Relaxed structures from a DFT study of N at the coincidence interface of Rh(111) with N-terminated TiN(111)

They can include metastable forms and reference structures, such as a clean host or a free molecule. Learned potentials proposed many of the starting structures, and made any amorphous part.

A periodic cell (N53Rh95Ti39), relaxed in r2SCAN with the first 42 atoms held:
187
Lattice="10.7495 0 0 -5.3747 9.3093 0 -5.3747 3.1031 21.6533" pbc="T T T"
Ti 5.374 3.112 17.783
Ti -2.484 3.81 17.783
Ti 0.38 4.551 17.793
Ti 3.301 5.223 17.793
Ti -4.519 5.936 17.786
Ti -1.626 6.723 17.834
Ti 1.259 7.416 17.793
Ti -6.606 8.067 17.834
Ti -0.823 9.596 17.786
Ti -8.7 10.267 17.783
Ti -5.842 10.967 17.786
Ti -2.952 11.709 17.834
Ti -3.728 8.833 17.927
N 0.761 2.892 18.72
N 3.7 3.566 18.724
N -1.254 5.034 18.724
N 1.647 5.73 18.673
N -6.202 6.382 18.72
N -0.368 7.916 18.72
N 2.494 8.59 18.724
N -3.282 7.118 18.843
N -5.437 9.304 18.843
N -2.466 10.077 18.843
N -4.146 4.289 18.853
N 0.416 10.743 18.853
N -7.455 11.467 18.853
Rh -2.357 3.338 20.601
Rh 0.396 3.372 20.629
Rh 3.08 3.438 20.626
Rh -5.03 3.458 20.601
Rh -1.055 5.634 20.626
Rh -6.436 5.826 20.629
Rh -3.788 5.757 20.551
Rh -2.447 7.959 20.623
Rh 0.23 7.992 20.629
Rh -7.835 8.117 20.626
Rh -5.126 8.16 20.623
Rh -1.035 10.319 20.551
Rh -9.172 10.393 20.601
Rh -6.362 10.422 20.551
Rh -3.612 10.38 20.623
Rh 1.647 5.73 20.652
Rh 2.989 1.822 1.137
Rh 0.306 1.857 1.137
Rh 1.629 4.158 1.141
Rh -2.381 6.529 1.134
Rh 0.323 6.54 1.134
Rh 3.036 6.479 1.132
Rh 5.692 6.486 1.136
Rh -1.011 8.838 1.137
Rh 4.378 8.827 1.134
Rh 5.7 1.841 1.155
Rh 8.384 1.855 1.155
Rh 4.335 4.137 1.152
Rh -1.046 4.207 1.155
Rh 7.03 4.172 1.154
Rh -3.713 8.83 1.157
Rh 1.702 8.836 1.153
Rh -1.009 1.063 3.326
Rh 1.676 1.067 3.327
Rh 4.357 1.069 3.329
Rh 7.05 1.062 3.338
Rh -2.349 3.402 3.332
Rh 0.339 3.395 3.332
Rh 3.015 3.397 3.339
Rh 5.702 3.399 3.334
Rh -3.696 5.731 3.326
Rh -1.01 5.734 3.34
Rh 1.677 5.731 3.339
Rh 4.362 5.73 3.326
Rh 3.024 8.048 3.337
Rh -5.04 8.052 3.326
Rh -2.356 8.055 3.326
Rh 0.329 8.051 3.329
Rh -0.999 2.622 5.512
Rh 1.69 2.611 5.53
Rh 4.378 2.621 5.524
Rh 7.062 2.614 5.499
Rh -2.337 4.943 5.523
Rh 0.348 4.942 5.516
Rh 3.034 4.944 5.518
Rh 5.719 4.941 5.519
Rh -3.684 7.272 5.533
Rh -1.001 7.28 5.527
Rh 1.683 7.275 5.514
Rh 4.378 7.273 5.525
Rh -5.027 9.598 5.53
Rh -2.337 9.602 5.537
Rh 0.346 9.611 5.536
Rh 3.03 9.602 5.528
Rh -2.261 1.757 7.713
Rh 0.381 1.814 7.72
Rh 3.067 1.853 7.732
Rh -3.647 4.245 7.705
Rh -0.93 4.152 7.705
Rh 1.712 4.164 7.708
Rh 4.369 4.212 7.705
Rh -5.015 6.513 7.726
Rh -2.311 6.499 7.727
Rh 0.353 6.487 7.706
Rh 3.027 6.502 7.707
Rh -3.669 8.823 7.699
Rh -1.005 8.818 7.744
Rh 1.663 8.789 7.72
Rh 4.377 8.787 7.723
Rh 5.691 1.795 7.778
N 7.116 2.65 8.814
Rh 0.447 3.324 9.888
Rh 3.134 3.444 9.887
Rh -0.967 5.624 9.894
Rh 1.699 5.72 9.868
Rh 4.388 5.813 9.9
Rh -2.338 8.024 9.909
Rh 0.276 8.005 9.903
Rh -5.026 8.078 9.901
Rh 2.942 8.105 9.87
Rh -3.568 10.368 9.919
Rh -2.207 3.271 10.007
Rh 5.79 3.486 10.043
Rh -3.628 5.782 9.992
Rh -6.282 10.283 9.967
Rh -0.904 10.393 10.037
N -2.091 2.153 11.715
N -4.201 4.354 11.738
N -3.332 7.168 11.66
N -5.413 9.302 11.663
N -2.534 10.018 11.692
N 0.321 10.742 11.694
N 0.767 2.881 11.813
N 3.638 3.561 11.818
N -1.286 5.064 11.795
N 1.627 5.736 11.842
N 4.524 6.434 11.799
N -0.437 7.886 11.78
N 2.476 8.595 11.755
Ti 6.966 2.617 12.625
Ti 0.819 9.089 12.645
Ti 4.072 1.87 12.737
Ti -0.889 3.385 12.708
Ti 2.006 4.056 12.732
Ti 4.886 4.755 12.721
Ti -0.032 6.233 12.724
Ti 2.883 6.939 12.713
Ti -4.998 7.658 12.74
Ti -2.114 8.344 12.745
Ti -7.048 9.812 12.704
Ti -4.168 10.509 12.732
Ti -2.957 5.526 12.758
N 5.344 3.104 14.045
N -2.517 3.823 14.039
N 2.031 10.275 14.024
N 2.439 2.382 14.079
N 0.381 4.541 14.088
N 3.277 5.26 14.09
N -4.573 5.984 14.066
N -1.684 6.697 14.07
N 1.212 7.415 14.075
N -6.637 8.124 14.06
N -3.752 8.836 14.06
N -0.868 9.555 14.055
N -5.819 10.973 14.059
Ti -4.158 4.286 15.248
Ti 2.475 8.617 15.249
Ti 0.4 10.748 15.236
Ti -7.477 11.476 15.24
Ti 0.781 2.853 15.267
Ti 3.699 3.556 15.266
Ti -1.285 5.033 15.262
Ti 1.634 5.736 15.259
Ti -6.202 6.44 15.265
Ti -3.329 7.181 15.292
Ti -0.438 7.907 15.258
Ti -5.393 9.302 15.282
Ti -2.527 10.022 15.289
N 2.043 4.059 16.437
N -0.021 6.216 16.436
N 2.879 6.93 16.432
N -3.741 2.627 16.464
N -0.859 3.341 16.456
N 4.949 4.77 16.455
N -2.917 5.487 16.47
N -4.973 7.647 16.499
N -2.094 8.363 16.5
N 0.811 9.086 16.451
N -7.054 9.799 16.463
N -4.156 10.497 16.498
N -1.253 11.221 16.468

A slab (N53Rh96Ti39), relaxed in r2SCAN with the first 42 atoms held:
188
Lattice="10.7495 0 0 -5.3747 9.3093 0 0 0 32.72" pbc="T T F"
Ti 4.55 0.288 12.48
Ti 7.422 0.958 12.477
Ti -0.469 1.658 12.48
Ti 2.421 2.4 12.529
Ti 5.373 3.112 12.477
Ti 8.263 3.81 12.477
Ti 0.378 4.551 12.488
Ti 3.299 5.223 12.488
Ti 6.228 5.936 12.48
Ti -1.627 6.724 12.529
Ti 1.257 7.416 12.488
Ti 4.141 8.067 12.529
Ti -3.73 8.833 12.622
N 0.759 2.892 13.415
N 3.698 3.566 13.418
N -1.256 5.034 13.418
N 1.645 5.73 13.367
N 4.545 6.382 13.415
N -0.37 7.916 13.415
N 2.493 8.59 13.418
N 2.907 0.768 13.537
N 5.789 1.435 13.547
N 8.667 2.158 13.547
N 6.601 4.289 13.547
N -3.284 7.118 13.537
N 5.31 9.304 13.537
Rh 4.339 1.011 15.246
Rh 9.76 1.114 15.246
Rh 6.96 5.757 15.246
Rh 1.761 1.071 15.317
Rh 6.95 1.084 15.296
Rh 8.39 3.339 15.296
Rh 0.394 3.373 15.324
Rh 3.078 3.438 15.32
Rh 5.717 3.459 15.296
Rh -1.057 5.635 15.32
Rh 1.645 5.73 15.347
Rh 4.311 5.826 15.324
Rh -2.448 7.959 15.317
Rh 0.228 7.992 15.324
Rh 2.913 8.118 15.32
Rh 5.621 8.16 15.317
N 10.744 -0.001 6.518
N 2.882 0.715 6.518
N 5.776 1.433 6.506
N 8.675 2.148 6.506
N 0.817 2.861 6.507
N 3.711 3.579 6.506
N 6.606 4.301 6.506
N -1.251 5.017 6.507
N 1.645 5.73 6.5
N 4.543 6.448 6.507
N -3.317 7.166 6.518
N -0.426 7.881 6.507
N 2.475 8.595 6.506
Ti 9.091 0.48 7.276
Ti 1.231 1.195 7.286
Ti 4.124 1.907 7.276
Ti 7.019 2.627 7.264
Ti -0.836 3.346 7.268
Ti 2.056 4.058 7.265
Ti 4.949 4.774 7.268
Ti -2.906 5.494 7.276
Ti -0.009 6.209 7.265
Ti 2.886 6.923 7.265
Ti 5.779 7.639 7.286
Ti -2.076 8.356 7.286
Ti 0.82 9.07 7.268
N 4.533 0.24 8.817
N 7.434 0.955 8.805
N -0.42 1.667 8.817
N 2.467 2.384 8.816
N 5.364 3.104 8.805
N 8.26 3.822 8.805
N 0.406 4.534 8.805
N 3.3 5.255 8.805
N 6.195 5.974 8.817
N -1.664 6.691 8.816
N 1.229 7.401 8.805
N 4.132 8.115 8.816
N -3.73 8.833 8.833
Ti 5.792 1.431 9.93
Ti 8.669 2.162 9.93
Ti 0.806 2.869 9.93
Ti 3.71 3.556 9.933
Ti 6.598 4.288 9.93
Ti -1.271 5.028 9.933
Ti 1.644 5.73 9.909
Ti 4.542 6.435 9.93
Ti -0.414 7.887 9.93
Ti 2.494 8.605 9.934
Ti 10.748 0 9.969
Ti 2.88 0.712 9.969
Ti -3.319 7.17 9.969
N -0.842 3.338 11.146
N 2.056 4.056 11.124
N 4.96 4.772 11.145
N -0.011 6.211 11.125
N 2.889 6.924 11.124
N 0.817 9.08 11.145
N 9.083 0.483 11.16
N 1.233 1.186 11.186
N 4.132 1.912 11.16
N 7.019 2.627 11.16
N -2.905 5.486 11.16
N 5.786 7.645 11.185
N -2.084 8.358 11.185
Rh 0.308 0.336 17.489
Rh 3.023 0.282 17.484
Rh 5.678 0.29 17.486
Rh 8.352 0.326 17.487
Rh -1.026 2.635 17.489
Rh 1.684 2.634 17.505
Rh 4.364 2.632 17.487
Rh 7.022 2.629 17.509
Rh -2.394 4.932 17.489
Rh 0.311 4.95 17.507
Rh 2.994 4.966 17.509
Rh 5.668 4.966 17.486
Rh -3.759 7.269 17.488
Rh -1.053 7.25 17.505
Rh 1.64 7.282 17.509
Rh 4.315 7.315 17.507
Rh 0.308 1.854 19.681
Rh 2.997 1.853 19.688
Rh 5.681 1.855 19.68
Rh 8.368 1.857 19.679
Rh -1.04 4.183 19.684
Rh 1.651 4.179 19.695
Rh 4.34 4.179 19.683
Rh 7.024 4.181 19.679
Rh -2.383 6.509 19.69
Rh 0.303 6.512 19.695
Rh 2.995 6.511 19.696
Rh 5.685 6.511 19.679
Rh -3.722 8.839 19.682
Rh -1.041 8.84 19.678
Rh 1.649 8.841 19.684
Rh 4.338 8.842 19.69
Rh 1.656 1.079 21.889
Rh 4.343 1.079 21.89
Rh 7.029 1.083 21.894
Rh 9.713 1.082 21.885
Rh 0.307 3.406 21.886
Rh 2.998 3.408 21.893
Rh 5.684 3.407 21.893
Rh 8.369 3.41 21.895
Rh -1.042 5.739 21.889
Rh 1.658 5.74 21.889
Rh 4.343 5.733 21.884
Rh 7.02 5.735 21.885
Rh -2.379 8.068 21.888
Rh 0.312 8.064 21.89
Rh 2.998 8.07 21.888
Rh 5.683 8.064 21.897
Rh 0.308 4.963 24.038
Rh 0.309 0.31 24.058
Rh 3 0.309 24.069
Rh 5.685 0.301 24.069
Rh 8.37 0.31 24.07
Rh -1.027 2.645 24.078
Rh 1.644 2.643 24.078
Rh 4.335 2.634 24.07
Rh 7.031 2.637 24.071
Rh -2.37 4.967 24.078
Rh 2.984 4.962 24.081
Rh 5.682 4.957 24.068
Rh -3.722 7.288 24.058
Rh -1.031 7.279 24.078
Rh 1.651 7.279 24.082
Rh 4.338 7.287 24.058
Rh 0.311 1.795 26.214
Rh 3.007 1.852 26.231
Rh 5.688 1.86 26.223
Rh 8.367 1.854 26.232
Rh 4.353 4.183 26.231
Rh 7.023 4.185 26.231
Rh -2.432 6.547 26.214
Rh 3.056 6.546 26.215
Rh 5.687 6.512 26.216
Rh -3.719 8.842 26.216
Rh 4.341 8.843 26.217
Rh -1.035 8.85 26.23
Rh 1.658 8.852 26.232
Rh -1.086 4.155 26.306
Rh 1.71 4.156 26.306
Rh 0.312 6.578 26.306
N 0.311 4.963 27.279

A slab (N53Rh96Ti39), relaxed in r2SCAN with the first 42 atoms held:
188
Lattice="10.7495 0 0 -5.3747 9.3093 0 0 0 32.72" pbc="T T F"
Ti 4.55 0.288 12.48
Ti 7.422 0.958 12.477
Ti -0.469 1.658 12.48
Ti 2.421 2.4 12.529
Ti 5.373 3.112 12.477
Ti 8.263 3.81 12.477
Ti 0.378 4.551 12.488
Ti 3.299 5.223 12.488
Ti 6.228 5.936 12.48
Ti -1.627 6.724 12.529
Ti 1.257 7.416 12.488
Ti 4.141 8.067 12.529
Ti -3.73 8.833 12.622
N 0.759 2.892 13.415
N 3.698 3.566 13.418
N -1.256 5.034 13.418
N 1.645 5.73 13.367
N 4.545 6.382 13.415
N -0.37 7.916 13.415
N 2.493 8.59 13.418
N 2.907 0.768 13.537
N 5.789 1.435 13.547
N 8.667 2.158 13.547
N 6.601 4.289 13.547
N -3.284 7.118 13.537
N 5.31 9.304 13.537
Rh 4.339 1.011 15.246
Rh 9.76 1.114 15.246
Rh 6.96 5.757 15.246
Rh 1.761 1.071 15.317
Rh 6.95 1.084 15.296
Rh 8.39 3.339 15.296
Rh 0.394 3.373 15.324
Rh 3.078 3.438 15.32
Rh 5.717 3.459 15.296
Rh -1.057 5.635 15.32
Rh 1.645 5.73 15.347
Rh 4.311 5.826 15.324
Rh -2.448 7.959 15.317
Rh 0.228 7.992 15.324
Rh 2.913 8.118 15.32
Rh 5.621 8.16 15.317
N 10.744 -0.001 6.518
N 2.882 0.715 6.518
N 5.777 1.433 6.506
N 8.676 2.148 6.506
N 0.817 2.861 6.508
N 3.711 3.579 6.506
N 6.607 4.301 6.506
N -1.251 5.017 6.507
N 1.645 5.73 6.5
N 4.543 6.448 6.507
N -3.316 7.166 6.518
N -0.426 7.881 6.507
N 2.475 8.595 6.506
Ti 9.091 0.48 7.276
Ti 1.231 1.195 7.286
Ti 4.124 1.907 7.276
Ti 7.02 2.627 7.264
Ti -0.835 3.346 7.268
Ti 2.057 4.058 7.265
Ti 4.95 4.774 7.268
Ti -2.906 5.494 7.276
Ti -0.009 6.209 7.265
Ti 2.887 6.923 7.265
Ti 5.779 7.639 7.286
Ti -2.076 8.356 7.285
Ti 0.821 9.07 7.268
N 4.533 0.24 8.817
N 7.434 0.955 8.805
N -0.419 1.667 8.817
N 2.467 2.384 8.817
N 5.364 3.104 8.805
N 8.261 3.822 8.805
N 0.406 4.534 8.805
N 3.3 5.255 8.805
N 6.196 5.974 8.817
N -1.664 6.691 8.817
N 1.229 7.401 8.805
N 4.132 8.115 8.816
N -3.73 8.833 8.833
Ti 5.792 1.431 9.93
Ti 8.669 2.162 9.931
Ti 0.806 2.869 9.93
Ti 3.71 3.557 9.934
Ti 6.597 4.288 9.93
Ti -1.271 5.028 9.934
Ti 1.644 5.73 9.909
Ti 4.542 6.435 9.93
Ti -0.414 7.887 9.93
Ti 2.494 8.606 9.934
Ti 10.748 0 9.969
Ti 2.88 0.711 9.969
Ti -3.319 7.17 9.969
N -0.843 3.338 11.146
N 2.056 4.056 11.125
N 4.96 4.772 11.145
N -0.011 6.211 11.125
N 2.889 6.924 11.125
N 0.817 9.08 11.145
N 9.083 0.484 11.16
N 1.233 1.186 11.186
N 4.132 1.912 11.16
N 7.019 2.627 11.16
N -2.905 5.486 11.16
N 5.786 7.645 11.185
N -2.084 8.359 11.186
Rh 0.307 0.338 17.485
Rh 3.022 0.283 17.485
Rh 5.678 0.288 17.488
Rh 8.351 0.325 17.489
Rh -1.028 2.633 17.489
Rh 1.684 2.636 17.509
Rh 4.363 2.631 17.489
Rh 7.023 2.628 17.512
Rh -2.394 4.93 17.487
Rh 0.312 4.948 17.512
Rh 2.992 4.962 17.512
Rh 5.667 4.964 17.487
Rh -1.052 7.249 17.504
Rh -3.759 7.267 17.483
Rh 1.64 7.282 17.508
Rh 4.312 7.313 17.503
Rh 0.303 1.845 19.68
Rh 2.999 1.844 19.69
Rh 5.683 1.852 19.682
Rh 8.367 1.853 19.683
Rh -1.047 4.18 19.685
Rh 1.65 4.178 19.694
Rh 4.345 4.179 19.685
Rh 7.024 4.183 19.678
Rh -2.387 6.51 19.686
Rh 0.3 6.517 19.696
Rh 2.999 6.518 19.696
Rh 5.685 6.513 19.677
Rh -3.725 8.834 19.679
Rh -1.043 8.837 19.678
Rh 1.65 8.841 19.686
Rh 4.341 8.839 19.688
Rh 1.653 1.081 21.891
Rh 4.341 1.081 21.894
Rh 7.029 1.081 21.899
Rh 9.717 1.088 21.894
Rh 0.315 3.414 21.872
Rh 2.991 3.409 21.878
Rh 5.679 3.403 21.896
Rh 8.373 3.406 21.898
Rh -1.036 5.733 21.889
Rh 1.652 5.725 21.877
Rh 4.337 5.73 21.887
Rh 7.024 5.731 21.888
Rh -2.377 8.061 21.89
Rh 0.316 8.057 21.893
Rh 2.993 8.059 21.896
Rh 5.681 8.062 21.89
Rh 0.306 0.309 24.067
Rh 2.999 0.307 24.065
Rh 5.689 0.304 24.069
Rh 8.37 0.308 24.068
Rh -1.045 2.627 24.083
Rh 1.651 2.635 24.062
Rh 4.35 2.622 24.084
Rh 7.026 2.627 24.07
Rh -2.379 4.956 24.067
Rh 0.309 4.957 24.066
Rh 2.992 4.956 24.066
Rh 5.679 4.954 24.064
Rh -3.724 7.286 24.059
Rh -1.03 7.287 24.064
Rh 1.654 7.298 24.087
Rh 4.335 7.286 24.065
Rh 0.307 1.856 26.22
Rh 3.005 1.856 26.22
Rh -1.034 4.18 26.222
Rh 1.656 4.183 26.214
Rh 4.345 4.179 26.221
Rh 7.03 4.252 26.217
Rh -2.372 6.507 26.218
Rh 0.313 6.514 26.22
Rh 2.997 6.515 26.221
Rh 5.68 6.507 26.217
Rh -3.719 8.844 26.218
Rh -1.091 8.803 26.215
Rh 4.403 8.804 26.216
Rh 5.634 1.887 26.363
Rh 8.427 1.888 26.358
Rh 1.654 8.777 26.36
N 7.033 1.08 27.334

A slab (N53Rh96Ti39), relaxed in r2SCAN with the first 42 atoms held:
188
Lattice="10.7495 0 0 -5.3747 9.3093 0 0 0 32.72" pbc="T T F"
Ti 4.55 0.288 12.48
Ti 7.422 0.958 12.477
Ti -0.469 1.658 12.48
Ti 2.421 2.4 12.529
Ti 5.373 3.112 12.477
Ti 8.263 3.81 12.477
Ti 0.378 4.551 12.488
Ti 3.299 5.223 12.488
Ti 6.228 5.936 12.48
Ti -1.627 6.724 12.529
Ti 1.257 7.416 12.488
Ti 4.141 8.067 12.529
Ti -3.73 8.833 12.622
N 0.759 2.892 13.415
N 3.698 3.566 13.418
N -1.256 5.034 13.418
N 1.645 5.73 13.367
N 4.545 6.382 13.415
N -0.37 7.916 13.415
N 2.493 8.59 13.418
N 2.907 0.768 13.537
N 5.789 1.435 13.547
N 8.667 2.158 13.547
N 6.601 4.289 13.547
N -3.284 7.118 13.537
N 5.31 9.304 13.537
Rh 4.339 1.011 15.246
Rh 9.76 1.114 15.246
Rh 6.96 5.757 15.246
Rh 1.761 1.071 15.317
Rh 6.95 1.084 15.296
Rh 8.39 3.339 15.296
Rh 0.394 3.373 15.324
Rh 3.078 3.438 15.32
Rh 5.717 3.459 15.296
Rh -1.057 5.635 15.32
Rh 1.645 5.73 15.347
Rh 4.311 5.826 15.324
Rh -2.448 7.959 15.317
Rh 0.228 7.992 15.324
Rh 2.913 8.118 15.32
Rh 5.621 8.16 15.317
N -3.319 7.168 4.308
N -3.318 7.145 5.4
N 2.893 0.669 6.54
N 5.773 1.436 6.473
N 8.678 2.149 6.473
N 0.826 2.847 6.491
N 3.717 3.597 6.491
N 6.637 4.342 6.525
N -1.298 5.03 6.528
N 1.625 5.73 6.487
N 4.577 6.483 6.533
N -0.481 7.892 6.531
N 2.472 8.591 6.476
N 5.386 9.259 6.538
Ti 7.017 2.613 7.25
Ti 9.077 0.49 7.259
Ti 1.24 1.177 7.293
Ti 4.131 1.936 7.264
Ti -0.817 3.327 7.257
Ti 2.055 4.059 7.26
Ti 4.959 4.793 7.277
Ti -0.032 6.212 7.276
Ti 2.859 6.916 7.257
Ti 0.833 9.078 7.253
Ti -2.866 5.332 7.512
Ti 5.618 7.688 7.527
Ti -1.957 8.475 7.528
N 4.537 0.239 8.768
N 7.431 0.954 8.759
N -0.42 1.676 8.796
N 2.463 2.382 8.802
N 5.356 3.102 8.784
N 8.255 3.822 8.753
N 0.405 4.536 8.791
N 3.302 5.254 8.792
N 6.21 5.987 8.783
N -1.685 6.697 8.78
N 1.232 7.395 8.786
N 4.132 8.119 8.77
N -3.726 8.812 8.796
Ti 5.774 1.407 9.915
Ti 8.657 2.192 9.916
Ti 0.8 2.88 9.922
Ti 3.704 3.546 9.928
Ti 1.658 5.729 9.903
Ti 2.524 8.605 9.922
Ti 0.015 0.019 9.997
Ti 2.846 0.716 10.006
Ti 6.569 4.292 9.958
Ti -1.253 5.047 9.97
Ti 4.554 6.402 9.97
Ti -3.316 7.17 9.992
Ti -0.403 7.855 9.963
N -0.845 3.331 11.145
N 2.056 4.055 11.12
N 0.005 6.208 11.138
N 2.885 6.928 11.122
N 0.825 9.087 11.14
N 9.073 0.488 11.155
N 1.226 1.198 11.199
N 4.137 1.912 11.158
N 7.018 2.617 11.154
N 4.949 4.76 11.16
N -2.906 5.484 11.164
N 5.785 7.648 11.188
N -2.082 8.356 11.188
Rh 0.304 0.335 17.485
Rh 3.02 0.28 17.484
Rh 5.675 0.287 17.488
Rh 8.348 0.323 17.488
Rh -1.029 2.631 17.486
Rh 1.682 2.632 17.504
Rh 4.361 2.629 17.487
Rh 7.02 2.627 17.512
Rh -2.398 4.928 17.486
Rh 0.308 4.948 17.509
Rh 2.992 4.963 17.508
Rh 5.665 4.963 17.488
Rh -1.056 7.247 17.504
Rh -3.761 7.266 17.485
Rh 1.637 7.281 17.507
Rh 4.311 7.311 17.504
Rh 0.303 1.846 19.678
Rh 2.99 1.847 19.687
Rh 5.675 1.85 19.679
Rh 8.364 1.851 19.679
Rh -1.045 4.177 19.683
Rh 1.646 4.175 19.695
Rh 4.335 4.177 19.683
Rh 7.019 4.179 19.679
Rh -2.391 6.506 19.688
Rh 0.297 6.508 19.694
Rh 2.992 6.509 19.694
Rh 5.68 6.509 19.678
Rh -3.73 8.833 19.68
Rh -1.048 8.834 19.678
Rh 1.645 8.836 19.684
Rh 4.335 8.836 19.688
Rh 1.646 1.076 21.891
Rh 4.336 1.073 21.888
Rh 7.023 1.077 21.892
Rh 9.709 1.079 21.889
Rh 0.301 3.406 21.887
Rh 2.991 3.401 21.89
Rh 5.677 3.401 21.892
Rh 8.362 3.403 21.891
Rh -1.043 5.73 21.89
Rh 1.646 5.73 21.891
Rh 4.331 5.727 21.887
Rh 7.017 5.729 21.888
Rh -2.385 8.057 21.891
Rh 0.306 8.057 21.887
Rh 2.99 8.059 21.891
Rh 5.676 8.057 21.891
Rh 0.302 0.301 24.069
Rh 2.989 0.298 24.068
Rh 5.676 0.298 24.069
Rh 8.366 0.301 24.07
Rh -1.043 2.629 24.068
Rh 1.643 2.627 24.068
Rh 4.331 2.624 24.069
Rh 7.019 2.627 24.07
Rh -2.389 4.957 24.069
Rh 0.299 4.956 24.073
Rh 2.988 4.952 24.072
Rh 5.674 4.954 24.068
Rh -3.732 7.282 24.069
Rh -1.043 7.283 24.068
Rh 1.646 7.282 24.073
Rh 4.333 7.281 24.068
Rh 0.304 1.851 26.222
Rh 2.993 1.851 26.222
Rh 5.68 1.852 26.223
Rh 8.365 1.852 26.224
Rh -1.04 4.178 26.223
Rh 1.648 4.178 26.222
Rh 4.336 4.178 26.223
Rh 7.023 4.178 26.223
Rh -2.385 6.505 26.222
Rh 0.303 6.506 26.222
Rh 2.992 6.506 26.222
Rh 5.679 6.505 26.222
Rh -3.727 8.833 26.222
Rh -1.039 8.834 26.221
Rh 1.648 8.835 26.224
Rh 4.335 8.835 26.222
